Relaxed surfaces of MnO (P42/mnm)

Miller indices refer to the conventional cell with roughly a = 5.8 Å, c = 3.4 Å. A slab's termination, or an adsorbate's site, needn't be the most stable one. Unless it was free, the lattice is the bulk crystal's, which may come from another functional.

A (301) slab (32 Mn and 32 O atoms), relaxed in r2SCAN+U:
64
Lattice="5.7674 0 0 0 11.7381 0 0 0 26.0073" pbc="T T F"
O 4.753 0.48 7.21
O 3.898 6.349 7.21
Mn 0.876 0.819 7.387
O 1.873 2.447 7.409
Mn 2.008 6.688 7.387
O 1.011 8.316 7.409
Mn 3.777 2.121 7.484
Mn 4.874 7.99 7.484
O 4.691 3.367 8.794
Mn 0.989 3.558 8.833
O 3.96 9.237 8.794
Mn 1.895 9.427 8.833
Mn 3.9 5.209 8.906
Mn 4.751 11.078 8.906
O 1.803 5.391 8.982
O 1.081 11.26 8.982
O 3.953 0.477 10.42
O 4.699 6.346 10.42
Mn 1.879 0.599 10.505
Mn 1.005 6.468 10.505
Mn 4.765 2.322 10.609
O 1.064 2.447 10.627
Mn 3.886 8.192 10.609
O 1.82 8.316 10.627
O 3.941 3.431 12.089
Mn 1.865 3.533 12.134
O 4.71 9.3 12.089
Mn 1.019 9.402 12.134
Mn 4.735 5.285 12.216
Mn 3.916 11.154 12.216
O 1.046 5.378 12.283
O 1.838 11.248 12.283
O 4.722 0.505 13.725
O 3.929 6.374 13.725
Mn 1.032 0.598 13.791
Mn 1.851 6.467 13.791
Mn 3.902 2.35 13.873
O 1.826 2.453 13.919
Mn 4.749 8.219 13.873
O 1.057 8.322 13.919
O 4.703 3.437 15.38
Mn 1.003 3.561 15.399
O 3.948 9.306 15.381
Mn 1.881 9.43 15.399
Mn 3.888 5.284 15.502
Mn 4.763 11.153 15.502
O 1.815 5.406 15.587
O 1.069 11.275 15.587
O 3.965 0.492 17.025
O 4.687 6.361 17.025
Mn 1.868 0.674 17.101
Mn 1.016 6.543 17.101
Mn 4.778 2.325 17.175
O 1.076 2.516 17.213
Mn 3.873 8.194 17.175
O 1.808 8.385 17.213
Mn 1.99 3.762 18.523
Mn 0.894 9.631 18.524
O 3.895 3.436 18.598
Mn 4.891 5.065 18.621
O 4.756 9.305 18.598
Mn 3.76 10.934 18.62
O 1.014 5.403 18.798
O 1.869 11.272 18.798
